Relaxed point defects in B4C (Cm)

Each is one defect in a periodic cell, named by the atoms that it adds and removes. Nearby atoms may have rearranged, and its site needn't be the most stable one. Unless it was free, the lattice is the bulk crystal's, which may come from another functional.

One B vacancy (B95C24, charge +3), loosely relaxed in r2SCAN:
119
Lattice="-4.8624 0 8.8413 -8.7532 -5.5942 -0.0008 8.7532 -5.5942 0.0008" pbc="T T T"
B -4.385 -8.38 -0.001
B 0.009 -5.597 0.007
B -4.386 -2.814 0.003
B 0.851 -9.745 0.471
B 0.881 -7.027 0.533
B 5.229 -6.963 0.541
B -3.5 -6.942 0.524
B -3.497 -4.248 0.524
B 0.876 -4.167 0.535
B 5.233 -4.23 0.537
B 0.854 -1.443 0.469
B -6.397 -6.524 1.236
B -6.401 -4.663 1.244
B -0.604 -10.285 1.405
B -2.014 -9.257 1.361
B -1.997 -7.468 1.355
B -0.565 -6.504 1.449
B 2.384 -6.498 1.363
B -0.565 -4.691 1.448
B 2.383 -4.699 1.361
B -1.996 -3.726 1.357
B -2.012 -1.937 1.362
B -0.604 -0.897 1.41
B -4.949 -7.453 1.477
B 3.794 -7.495 1.463
B -4.949 -3.737 1.483
B 3.792 -3.696 1.463
B 0.89 -9.733 2.229
B 0.897 -1.465 2.227
B -3.45 -6.959 2.301
B 0.951 -7.028 2.281
B 5.32 -6.971 2.288
B -3.447 -4.23 2.301
B 0.946 -4.171 2.282
B 5.322 -4.219 2.286
B -2.564 -8.384 2.816
B 1.824 -5.596 2.813
B -2.564 -2.804 2.82
B -4.351 -8.41 2.934
B -8.86 -5.594 2.861
B 0.022 -5.599 2.923
B -4.35 -2.78 2.938
B -4.744 -5.584 3.033
C 1.08 -8.447 3.101
C -3.283 -5.593 3.135
C 5.448 -5.595 3.101
C 1.07 -2.757 3.093
B -0.263 -8.394 3.619
B 4.107 -5.595 3.59
B -0.268 -2.802 3.615
C -1.61 -8.38 4.09
C 2.769 -5.595 4.096
C -1.612 -2.806 4.093
C -5.697 -5.591 4.173
B -6.79 -8.377 4.41
C -5.063 -8.404 4.402
C -9.436 -5.594 4.388
B -2.435 -5.596 4.443
C -0.702 -5.594 4.405
B 6.323 -5.595 4.413
B -6.787 -2.812 4.415
C -5.065 -2.785 4.406
B -1.554 -9.741 4.948
B -5.897 -6.942 4.929
B -5.892 -4.241 4.932
B 2.822 -4.234 4.947
B -1.549 -1.446 4.946
B -1.555 -7.027 4.959
B 2.817 -6.954 4.952
B -1.557 -4.163 4.96
B -2.995 -10.271 5.849
B -4.424 -9.292 5.764
B -7.366 -7.454 5.848
B -4.404 -7.481 5.775
B 1.371 -7.503 5.845
B -8.792 -6.497 5.757
B -0.044 -6.499 5.769
B -8.794 -4.695 5.757
B -0.044 -4.693 5.768
B -7.363 -3.733 5.85
B -4.404 -3.705 5.778
B 1.373 -3.684 5.848
B -4.427 -1.896 5.77
B -2.997 -6.504 5.869
B -2.997 -4.683 5.87
B -2.993 -0.914 5.853
B -1.474 -9.762 6.69
B -5.865 -6.955 6.707
B -1.475 -7.017 6.705
B 2.879 -6.978 6.699
B -5.867 -4.229 6.711
B -1.476 -4.173 6.706
B 2.886 -4.209 6.695
B -1.474 -1.427 6.69
B -4.995 -8.379 7.216
B -9.351 -5.594 7.203
B -0.604 -5.595 7.222
B -4.998 -2.806 7.221
B -6.791 -8.377 7.327
B -11.135 -5.595 7.301
B -2.401 -5.595 7.341
B -6.79 -2.811 7.332
C -1.342 -8.4 7.523
C -5.72 -5.594 7.528
C 3.007 -5.592 7.51
C -1.347 -2.79 7.523
B -2.694 -8.355 7.96
B -7.069 -5.596 7.995
B 1.654 -5.602 7.979
B -2.699 -2.839 7.961
C -4.031 -8.373 8.495
C -8.413 -5.595 8.504
C 0.33 -5.599 8.529
C -4.034 -2.811 8.503
C -7.519 -8.371 8.822
C -11.881 -5.595 8.787
C -3.122 -5.596 8.83
B 3.868 -5.595 8.813
C -7.517 -2.818 8.828

One B vacancy (B95C24, charge -3), loosely relaxed in r2SCAN:
119
Lattice="-4.8624 0 8.8413 -8.7532 -5.5942 -0.0008 8.7532 -5.5942 0.0008" pbc="T T T"
B -4.383 -8.38 0.01
B -0.005 -5.594 0.004
B -4.378 -2.801 0.004
B 0.876 -9.756 0.529
B -3.505 -6.951 0.538
B 0.873 -7.026 0.526
B 5.246 -6.951 0.522
B -3.498 -4.234 0.537
B 0.872 -4.158 0.526
B 5.24 -4.228 0.53
B 0.879 -1.432 0.527
B -2.001 -9.28 1.336
B 2.385 -6.491 1.339
B 2.384 -4.693 1.342
B -1.998 -1.908 1.338
B -0.58 -10.282 1.425
B -4.95 -7.475 1.445
B -2.012 -7.477 1.351
B 3.808 -7.484 1.428
B -6.362 -6.487 1.362
B -0.575 -6.499 1.44
B -6.363 -4.704 1.352
B -0.576 -4.687 1.438
B -4.948 -3.706 1.438
B -2.013 -3.713 1.35
B 3.808 -3.695 1.435
B -0.575 -0.906 1.432
B 0.945 -9.777 2.275
B 0.946 -7.017 2.272
B 5.32 -6.977 2.277
B -3.45 -6.901 2.321
B -3.451 -4.278 2.316
B 0.944 -4.171 2.275
B 5.319 -4.203 2.282
B 0.948 -1.411 2.273
B -2.562 -8.374 2.786
B -6.885 -5.595 2.839
B 1.823 -5.594 2.79
B -2.564 -2.81 2.782
B -4.357 -8.362 2.91
B -8.724 -5.591 2.894
B 0.026 -5.595 2.912
B -4.353 -2.822 2.907
C 1.078 -8.387 3.097
C -3.258 -5.59 3.061
C 5.455 -5.591 3.094
C 1.077 -2.797 3.102
B -0.265 -8.395 3.577
B 4.109 -5.593 3.565
B -0.266 -2.799 3.574
C -1.604 -8.388 4.083
C -6.075 -5.599 4.126
C 2.773 -5.596 4.082
C -1.604 -2.803 4.078
B -6.792 -8.381 4.427
C -5.069 -8.381 4.396
C -9.448 -5.594 4.39
B -2.545 -5.594 4.376
C -0.676 -5.599 4.411
B -6.793 -2.813 4.424
C -5.064 -2.807 4.392
B -2.431 -0.001 4.417
B -1.558 -9.749 4.944
B -1.557 -6.999 4.928
B 2.825 -6.969 4.936
B -5.932 -6.887 4.906
B -5.929 -4.313 4.902
B -1.565 -4.19 4.929
B 2.826 -4.228 4.943
B -1.552 -1.44 4.941
B -4.43 -7.494 5.746
B -4.431 -3.707 5.741
B -4.427 -9.299 5.775
B -8.794 -6.494 5.762
B -3.008 -6.505 5.844
B -0.034 -6.491 5.774
B -8.797 -4.696 5.757
B -3.013 -4.686 5.839
B -0.042 -4.701 5.764
B -7.367 -3.707 5.847
B -4.425 -1.899 5.766
B -3.005 -10.286 5.854
B -7.367 -7.482 5.852
B 1.384 -7.489 5.863
B 1.378 -3.701 5.86
B -3.002 -0.911 5.851
B -1.487 -9.769 6.69
B -5.863 -6.971 6.683
B -1.487 -7.014 6.684
B 2.904 -6.971 6.686
B -5.861 -4.221 6.68
B -1.49 -4.173 6.684
B 2.895 -4.226 6.697
B -1.485 -1.423 6.689
B -4.987 -8.387 7.205
B -9.364 -5.594 7.207
B -0.609 -5.593 7.213
B -4.983 -2.808 7.199
B -6.784 -8.402 7.325
B -11.167 -5.594 7.316
B -2.406 -5.596 7.315
B -6.785 -2.791 7.313
C -1.358 -8.394 7.516
C -5.733 -5.597 7.526
C 3.013 -5.608 7.516
C -1.352 -2.796 7.516
B -2.699 -8.386 7.992
B -7.079 -5.595 8
B 1.668 -5.586 7.993
B -2.696 -2.801 7.996
C -4.035 -8.388 8.504
C -8.423 -5.591 8.496
C 0.332 -5.58 8.51
C -4.037 -2.797 8.5
C -7.497 -8.4 8.821
C -11.894 -5.589 8.806
C -3.124 -5.593 8.817
B 3.886 -5.595 8.837
C -7.503 -2.778 8.807

One B vacancy (B95C24, charge -2, atomic moments summing to 0.6 μB), relaxed in r2SCAN:
119
Lattice="-4.8624 0 8.8413 -8.7532 -5.5942 -0.0008 8.7532 -5.5942 0.0008" pbc="T T T"
B -4.377 -8.386 0.003
B -0.002 -5.596 -0.001
B -4.376 -2.802 0.001
B 0 -0.001 0.001
B 0.877 -9.755 0.53
B 0.872 -7.03 0.526
B 5.249 -6.956 0.522
B -3.51 -6.949 0.54
B -3.505 -4.238 0.54
B 0.869 -4.157 0.526
B 5.25 -4.23 0.525
B 0.879 -1.434 0.53
B -1.997 -9.282 1.343
B 2.381 -6.494 1.345
B -6.361 -4.697 1.348
B 2.381 -4.694 1.345
B -1.997 -1.907 1.343
B -0.57 -10.281 1.434
B -4.951 -7.482 1.435
B -2.015 -7.476 1.358
B 3.806 -7.485 1.428
B -6.361 -6.495 1.352
B -0.575 -6.5 1.436
B -0.576 -4.687 1.433
B -4.95 -3.705 1.434
B -2.015 -3.715 1.36
B 3.807 -3.701 1.432
B -0.568 -0.907 1.438
B 0.944 -7.018 2.274
B 5.319 -6.974 2.274
B -3.474 -6.917 2.32
B -3.472 -4.267 2.317
B -7.797 -4.182 2.277
B 0.941 -4.17 2.275
B 5.321 -4.212 2.275
B 0.958 -1.412 2.276
B -2.567 -8.377 2.789
B -6.861 -5.594 2.822
B 1.817 -5.593 2.793
B -2.568 -2.809 2.787
B -4.356 -8.378 2.907
B -8.708 -5.594 2.903
B 0.019 -5.595 2.908
B -4.356 -2.809 2.906
C 1.076 -8.391 3.099
C -3.341 -5.593 3.089
C 5.455 -5.593 3.098
C 1.076 -2.796 3.102
B -0.267 -8.39 3.576
B 4.11 -5.594 3.568
B -0.268 -2.8 3.575
C -1.607 -8.385 4.081
C -5.987 -5.596 4.096
C 2.771 -5.594 4.08
C -1.608 -2.803 4.079
B -6.792 -8.38 4.421
C -5.07 -8.387 4.392
C -9.446 -5.593 4.392
B -2.551 -5.594 4.391
C -0.7 -5.596 4.399
B -6.791 -2.81 4.42
C -5.068 -2.801 4.391
B -2.427 -0.001 4.417
B -1.557 -9.748 4.944
B -1.568 -7.004 4.93
B 2.822 -6.963 4.941
B -5.901 -6.902 4.902
B -5.898 -4.29 4.9
B -1.572 -4.184 4.931
B 2.823 -4.229 4.941
B -1.554 -1.441 4.942
B -4.426 -9.294 5.767
B -7.361 -7.475 5.841
B -4.425 -7.494 5.757
B -8.796 -6.496 5.761
B -3.012 -6.505 5.85
B -0.048 -6.493 5.766
B -8.796 -4.696 5.759
B -3.013 -4.682 5.847
B -0.05 -4.7 5.761
B -7.362 -3.712 5.84
B -4.426 -3.701 5.757
B -4.426 -1.899 5.765
B -3 -10.282 5.852
B 1.378 -7.488 5.852
B 1.376 -3.7 5.852
B -3 -0.908 5.852
B -1.484 -9.766 6.691
B -5.858 -6.968 6.68
B -1.49 -7.013 6.684
B 2.893 -6.969 6.691
B -5.857 -4.221 6.679
B -1.49 -4.173 6.684
B 2.891 -4.222 6.692
B -1.483 -1.424 6.69
B -4.988 -8.39 7.206
B -9.362 -5.594 7.209
B -0.614 -5.593 7.211
B -4.988 -2.8 7.206
B -6.784 -8.392 7.321
B -11.16 -5.595 7.321
B -2.412 -5.595 7.317
B -6.785 -2.798 7.316
C -1.357 -8.391 7.516
C -5.734 -5.596 7.521
C 3.019 -5.598 7.521
C -1.355 -2.798 7.516
B -2.7 -8.387 7.993
B -7.078 -5.594 7.996
B 1.674 -5.59 7.992
B -2.698 -2.799 7.995
C -4.037 -8.391 8.503
C -8.418 -5.592 8.499
C 0.337 -5.589 8.503
C -4.037 -2.796 8.502
C -7.502 -8.389 8.819
C -11.884 -5.591 8.814
C -3.129 -5.593 8.817
C -7.505 -2.794 8.814

One C vacancy (B96C23, charge +2), loosely relaxed in r2SCAN:
119
Lattice="-4.8624 0 8.8413 -8.7532 -5.5942 -0.0008 8.7532 -5.5942 0.0008" pbc="T T T"
B -0.009 -5.594 0.002
B 8.726 -5.595 0.003
B 0.845 -9.749 0.522
B 0.863 -7.032 0.53
B 5.239 -6.98 0.544
B -3.507 -6.934 0.505
B -3.513 -4.254 0.499
B 0.861 -4.153 0.53
B 5.244 -4.205 0.543
B 0.85 -1.439 0.52
B -6.406 -6.487 1.312
B -6.409 -4.704 1.308
B -1.998 -9.257 1.365
B -4.976 -7.434 1.437
B -2.014 -7.445 1.374
B -0.571 -6.486 1.449
B 2.371 -6.499 1.355
B -0.573 -4.695 1.445
B 2.369 -4.684 1.357
B -4.985 -3.749 1.423
B -2.015 -3.743 1.37
B -2 -1.934 1.362
B -0.577 -10.276 1.452
B 3.792 -7.497 1.455
B 3.799 -3.684 1.46
B -0.577 -0.913 1.453
B 0.951 -9.766 2.28
B 0.942 -7.017 2.282
B 5.316 -6.981 2.29
B -3.493 -6.937 2.276
B -3.5 -4.251 2.266
B 0.94 -4.165 2.282
B 5.32 -4.208 2.291
B 0.951 -1.421 2.278
B -2.562 -8.36 2.825
B -6.879 -5.595 2.784
B 1.821 -5.591 2.803
B -2.569 -2.832 2.821
B -4.37 -8.392 2.948
B -8.711 -5.596 2.925
B 0.027 -5.591 2.905
B -4.377 -2.789 2.944
C 1.086 -8.393 3.096
B -4.476 -5.574 3.12
C 5.442 -5.596 3.098
C 1.085 -2.793 3.099
B -0.254 -8.407 3.573
B 4.103 -5.594 3.602
B -0.257 -2.783 3.572
C -5.74 -5.592 3.96
C -1.598 -8.395 4.087
C 2.761 -5.592 4.094
C -1.601 -2.797 4.083
B -6.8 -8.375 4.416
C -5.076 -8.395 4.409
C -9.453 -5.594 4.398
C -0.69 -5.592 4.395
B -6.8 -2.814 4.414
C -5.075 -2.79 4.408
B -2.434 -0.002 4.418
B -2.35 -5.601 4.574
B -1.563 -9.758 4.947
B -5.875 -6.929 4.899
B -5.871 -4.259 4.898
B -1.561 -1.435 4.944
B -1.546 -7.072 4.959
B 2.812 -6.956 4.953
B 2.812 -4.231 4.953
B -1.54 -4.126 4.959
B -4.431 -9.302 5.777
B -4.428 -7.509 5.765
B 1.376 -7.507 5.849
B -7.362 -7.444 5.825
B -8.804 -6.493 5.759
B -0.037 -6.499 5.782
B -8.804 -4.7 5.759
B -3.022 -4.665 5.849
B -0.042 -4.683 5.781
B -7.361 -3.742 5.825
B -4.425 -3.679 5.766
B -4.429 -1.889 5.775
B -3.007 -10.282 5.851
B -3.024 -6.524 5.854
B 1.376 -3.677 5.853
B -3.006 -0.907 5.853
B -1.492 -9.77 6.693
B -5.851 -6.952 6.675
B -1.486 -7.02 6.711
B 2.877 -6.972 6.702
B -5.85 -4.234 6.674
B -1.489 -4.162 6.708
B 2.879 -4.213 6.701
B -1.49 -1.423 6.691
B -4.995 -8.387 7.213
B -9.372 -5.596 7.204
B -0.623 -5.59 7.22
B -4.993 -2.799 7.213
B -6.784 -8.365 7.318
B -11.171 -5.596 7.317
B -2.424 -5.59 7.332
B -6.782 -2.822 7.317
C -1.373 -8.404 7.526
C -5.721 -5.593 7.515
C 2.986 -5.594 7.527
C -1.367 -2.79 7.529
B -2.721 -8.403 7.999
B -7.074 -5.593 7.955
B 1.649 -5.592 8.014
B -2.715 -2.781 8.002
C -4.056 -8.386 8.51
C -8.413 -5.594 8.484
C 0.309 -5.591 8.538
C -4.053 -2.799 8.507
B -9.243 -8.374 8.837
C -7.513 -8.359 8.823
C -11.911 -5.593 8.797
C -3.144 -5.593 8.819
B -9.237 -2.806 8.829
C -7.509 -2.824 8.822

One C vacancy (B96C23, charge -2), loosely relaxed in r2SCAN:
119
Lattice="-4.8624 0 8.8413 -8.7532 -5.5942 -0.0008 8.7532 -5.5942 0.0008" pbc="T T T"
B 0.882 -9.756 0.519
B 0.874 -7.033 0.524
B 5.26 -6.957 0.522
B -3.516 -6.944 0.547
B -3.514 -4.244 0.547
B 0.871 -4.154 0.525
B 5.264 -4.231 0.522
B 0.883 -1.431 0.518
B -6.354 -6.497 1.312
B 2.381 -6.492 1.344
B -6.353 -4.693 1.312
B 2.381 -4.698 1.342
B -1.986 -1.918 1.35
B -0.546 -10.274 1.441
B -1.986 -9.272 1.353
B -4.956 -7.5 1.411
B -2.027 -7.454 1.379
B 3.81 -7.474 1.423
B -0.574 -6.498 1.435
B -0.574 -4.688 1.433
B -4.956 -3.687 1.414
B -2.027 -3.736 1.382
B 3.811 -3.712 1.425
B -0.546 -0.91 1.442
B -7.762 -7.001 2.265
B 0.947 -7.018 2.273
B 5.329 -6.973 2.27
B -3.539 -6.918 2.339
B -3.539 -4.269 2.338
B -7.763 -4.185 2.266
B 0.946 -4.168 2.274
B 5.329 -4.214 2.269
B -2.573 -8.365 2.795
B -6.774 -5.593 2.758
B 1.82 -5.593 2.793
B -2.573 -2.821 2.794
B -4.356 -8.404 2.905
B -8.643 -5.594 2.91
B 0.016 -5.593 2.901
B -4.356 -2.783 2.905
C 1.093 -8.394 3.095
C 5.467 -5.594 3.096
C 1.093 -2.793 3.095
C -3.704 -5.594 3.218
B -0.253 -8.388 3.569
B 4.122 -5.593 3.571
B -0.253 -2.798 3.568
B -5.502 -5.591 3.918
C -1.597 -8.378 4.074
C 2.781 -5.592 4.077
C -1.598 -2.807 4.073
B -6.763 -8.38 4.409
C -5.052 -8.426 4.401
B -11.153 -5.595 4.406
C -9.416 -5.593 4.384
B -2.654 -5.595 4.415
C -0.741 -5.592 4.371
B -6.763 -2.808 4.41
C -5.051 -2.759 4.401
B -1.535 -9.744 4.935
B -1.586 -6.995 4.919
B -5.8 -6.948 4.884
B 2.831 -6.947 4.947
B -5.797 -4.237 4.885
B -1.587 -4.191 4.92
B 2.832 -4.239 4.947
B -1.533 -1.443 4.934
B -8.769 -6.494 5.75
B -0.052 -6.492 5.747
B -8.769 -4.695 5.748
B -0.052 -4.698 5.746
B -2.974 -10.285 5.843
B -4.408 -9.315 5.773
B -7.317 -7.452 5.807
B -4.395 -7.525 5.781
B 1.386 -7.493 5.835
B -7.316 -3.732 5.811
B -4.394 -3.663 5.785
B 1.386 -3.691 5.838
B -4.406 -1.875 5.771
B -2.974 -0.9 5.846
B -3.005 -6.513 5.876
B -3.005 -4.671 5.875
B -1.459 -9.763 6.682
B -5.828 -6.974 6.669
B -1.477 -7.011 6.678
B 2.894 -6.962 6.695
B -5.826 -4.211 6.669
B -1.479 -4.175 6.679
B 2.894 -4.223 6.694
B -1.458 -1.423 6.681
B -4.978 -8.404 7.213
B -9.339 -5.593 7.2
B -0.606 -5.593 7.203
B -4.978 -2.78 7.213
B -6.768 -8.376 7.316
B -11.137 -5.594 7.307
B -2.401 -5.593 7.325
B -6.767 -2.809 7.317
C -1.344 -8.388 7.509
C -5.717 -5.593 7.506
C 3.02 -5.591 7.527
C -1.345 -2.799 7.509
B -2.687 -8.39 7.989
B -7.062 -5.593 7.982
B 1.681 -5.595 7.991
B -2.688 -2.796 7.99
C -4.025 -8.392 8.501
C -8.401 -5.593 8.5
C 0.346 -5.594 8.495
C -4.026 -2.792 8.502
B -9.227 -8.394 8.836
C -7.499 -8.377 8.819
B -13.608 -5.594 8.839
C -11.875 -5.593 8.787
B -4.862 -5.594 8.836
C -3.128 -5.592 8.818
B -9.226 -2.796 8.836
C -7.499 -2.809 8.82

One C vacancy (B96C23, charge -4), loosely relaxed in r2SCAN:
119
Lattice="-4.8624 0 8.8413 -8.7532 -5.5942 -0.0008 8.7532 -5.5942 0.0008" pbc="T T T"
B 0.006 -5.589 0.032
C 1.732 -5.593 0.008
B 0.944 -9.73 0.437
B -3.51 -6.951 0.51
B 5.254 -6.953 0.529
B -3.474 -4.226 0.508
B 5.253 -4.225 0.51
B 0.865 -1.413 0.541
B 0.869 -7.034 0.562
B 0.874 -4.14 0.568
B -0.517 -10.211 1.296
B -1.977 -9.261 1.299
B -1.997 -7.484 1.341
B -6.376 -6.486 1.345
B -6.315 -4.689 1.268
B -1.975 -3.683 1.35
B -1.981 -1.874 1.35
B -4.953 -7.485 1.419
B 3.806 -7.489 1.433
B 2.357 -6.512 1.398
B 2.367 -4.686 1.395
B -4.913 -3.706 1.405
B 3.808 -3.704 1.432
B -0.565 -0.822 1.414
B -0.575 -6.497 1.455
B -0.565 -4.674 1.455
B 1.066 -9.683 2.161
B 5.341 -4.222 2.243
B -3.433 -6.983 2.267
B 5.322 -6.967 2.268
B -7.847 -6.934 2.312
B -3.414 -4.216 2.262
B 0.874 -7.076 2.368
B 0.894 -4.107 2.352
B -6.924 -5.536 2.732
B -2.524 -8.412 2.794
B 1.819 -5.595 2.83
B -8.725 -5.323 2.782
B -2.536 -2.797 2.798
B -4.339 -8.4 2.885
B 0.022 -5.589 2.928
B -4.342 -2.799 2.894
C 5.43 -5.587 3.031
C 1.011 -8.478 3.149
C -3.3 -5.6 3.093
C 0.963 -2.7 3.175
B -4.645 -5.585 3.571
B 4.193 -5.599 3.713
B -0.31 -9.432 3.767
B -0.322 -2.26 3.914
C -1.614 -8.477 4.054
C -5.986 -5.577 4.064
C 2.796 -5.602 4.119
C -1.679 -2.833 4.108
B -6.819 -8.368 4.412
C -5.077 -8.396 4.386
B -2.409 -5.636 4.419
C -0.696 -5.609 4.395
B -6.839 -2.826 4.408
C -5.065 -2.803 4.404
B 6.237 -5.605 4.456
B -1.504 -7.127 4.88
B 2.818 -6.983 4.95
B -5.94 -6.949 4.934
B -1.567 -4.168 4.927
B -1.609 -1.423 4.909
B -1.651 -9.774 4.959
B -5.938 -4.227 4.952
B 2.806 -4.228 4.95
B -4.428 -7.497 5.749
B -8.802 -6.52 5.682
B -0.045 -6.517 5.746
B -8.812 -4.694 5.687
B -4.442 -9.289 5.782
B -2.976 -6.543 5.837
B -0.058 -4.703 5.752
B -4.423 -3.722 5.778
B -4.422 -1.928 5.786
B -3.044 -10.289 5.872
B -7.382 -7.484 5.879
B 1.382 -7.497 5.851
B -2.995 -4.725 5.855
B -7.393 -3.707 5.883
B 1.372 -3.7 5.854
B -3.04 -0.921 5.855
B -1.48 -9.773 6.673
B -5.858 -6.962 6.688
B -1.469 -7.043 6.671
B 2.894 -6.984 6.687
B -5.865 -4.223 6.706
B -1.488 -4.194 6.685
B 2.879 -4.211 6.691
B -1.46 -1.442 6.651
B -4.993 -8.377 7.205
B -9.356 -5.596 7.156
B -0.608 -5.611 7.193
B -4.983 -2.808 7.226
B -6.782 -8.385 7.321
B -11.153 -5.625 7.297
B -2.4 -5.616 7.329
B -6.771 -2.797 7.331
C -1.325 -8.395 7.524
C -5.724 -5.598 7.539
C 3.026 -5.599 7.492
C -1.365 -2.823 7.509
B -2.675 -8.391 7.946
B -7.084 -5.598 7.963
B 1.693 -5.598 7.996
B -2.704 -2.757 7.977
C -4.01 -8.344 8.458
C -8.416 -5.59 8.481
C 0.348 -5.595 8.487
C -4.033 -2.785 8.523
B -4.823 -11.167 8.787
C -7.521 -8.372 8.798
C -11.846 -5.605 8.775
B -9.22 -2.794 8.835
C -7.488 -2.791 8.818
B -0.502 -2.799 8.829

One C vacancy (B96C23, charge +1, atomic moments summing to 0.7 μB), loosely relaxed in r2SCAN:
119
Lattice="-4.8624 0 8.8413 -8.7532 -5.5942 -0.0008 8.7532 -5.5942 0.0008" pbc="T T T"
B -0.021 -5.594 0.001
B 8.738 -5.594 0.01
B -4.374 -2.803 0.001
B 4.37 -2.794 0
B 0.858 -9.754 0.531
B 0.854 -7.034 0.527
B 5.238 -6.964 0.539
B -3.52 -6.943 0.538
B -3.514 -4.254 0.541
B 0.855 -4.153 0.526
B 5.244 -4.226 0.533
B 0.858 -1.435 0.529
B -6.389 -6.499 1.324
B 2.363 -6.498 1.343
B -6.386 -4.698 1.325
B 2.365 -4.698 1.342
B -2 -9.272 1.361
B -4.986 -7.483 1.432
B -2.029 -7.455 1.388
B 3.793 -7.48 1.448
B -0.585 -6.493 1.447
B -0.58 -4.688 1.445
B -4.98 -3.72 1.438
B -2.019 -3.73 1.387
B 3.794 -3.714 1.44
B -2 -1.915 1.36
B -0.569 -10.278 1.456
B -0.57 -0.906 1.457
B -3.531 -6.99 2.326
B 0.936 -7.019 2.276
B 5.311 -6.963 2.285
B -7.79 -4.177 2.286
B -3.497 -4.2 2.341
B 0.94 -4.168 2.274
B 5.311 -4.224 2.281
B 0.961 -1.417 2.285
B -2.579 -8.386 2.815
B -6.837 -5.597 2.793
B 1.814 -5.593 2.795
B -2.574 -2.795 2.819
B -4.383 -8.423 2.927
B -8.691 -5.595 2.933
B 0.019 -5.591 2.895
B -4.374 -2.767 2.935
C 1.081 -8.391 3.099
C 5.444 -5.594 3.106
C 1.082 -2.798 3.097
B -4.277 -5.604 3.227
B -0.264 -8.406 3.567
B 4.102 -5.592 3.595
B -0.261 -2.778 3.566
C -5.675 -5.592 3.963
C -1.608 -8.397 4.081
C 2.758 -5.593 4.086
C -1.602 -2.784 4.085
B -6.801 -8.38 4.415
C -5.081 -8.412 4.403
B -11.182 -5.594 4.42
C -9.445 -5.592 4.405
C -0.723 -5.587 4.371
B -6.799 -2.81 4.415
C -5.077 -2.774 4.406
B -2.424 -5.579 4.482
B -1.567 -7.05 4.93
B -5.865 -6.93 4.884
B -5.857 -4.26 4.884
B -1.559 -4.131 4.942
B -1.559 -9.754 4.951
B 2.809 -6.952 4.954
B 2.809 -4.235 4.954
B -1.555 -1.429 4.951
B -4.432 -9.307 5.777
B -4.429 -7.517 5.761
B 1.37 -7.501 5.847
B -7.359 -7.447 5.82
B -8.799 -6.491 5.767
B -3.035 -6.519 5.83
B -0.055 -6.496 5.758
B -8.799 -4.697 5.766
B -3.029 -4.66 5.836
B -0.057 -4.686 5.762
B -7.356 -3.738 5.823
B -4.425 -3.668 5.766
B -4.431 -1.881 5.777
B -3.003 -10.283 5.855
B 1.369 -3.683 5.851
B -3.002 -0.903 5.857
B -1.489 -9.767 6.698
B -5.853 -6.955 6.669
B -1.495 -7.018 6.69
B 2.875 -6.968 6.704
B -5.85 -4.23 6.67
B -1.497 -4.163 6.692
B 2.877 -4.216 6.703
B -1.486 -1.421 6.697
B -4.996 -8.39 7.212
B -9.366 -5.593 7.218
B -0.633 -5.591 7.2
B -4.994 -2.794 7.213
B -6.788 -8.366 7.318
B -11.166 -5.595 7.324
B -2.435 -5.59 7.313
B -6.784 -2.82 7.32
C -1.374 -8.396 7.525
C -5.735 -5.593 7.51
C 2.996 -5.592 7.535
C -1.368 -2.797 7.524
B -2.719 -8.401 8.006
B -7.081 -5.596 7.982
B 1.653 -5.593 7.997
B -2.713 -2.783 8.006
C -4.057 -8.391 8.51
C -8.417 -5.595 8.515
C 0.311 -5.595 8.506
C -4.052 -2.794 8.508
C -7.516 -8.369 8.828
C -11.898 -5.594 8.808
C -3.156 -5.594 8.809
C -7.509 -2.818 8.831
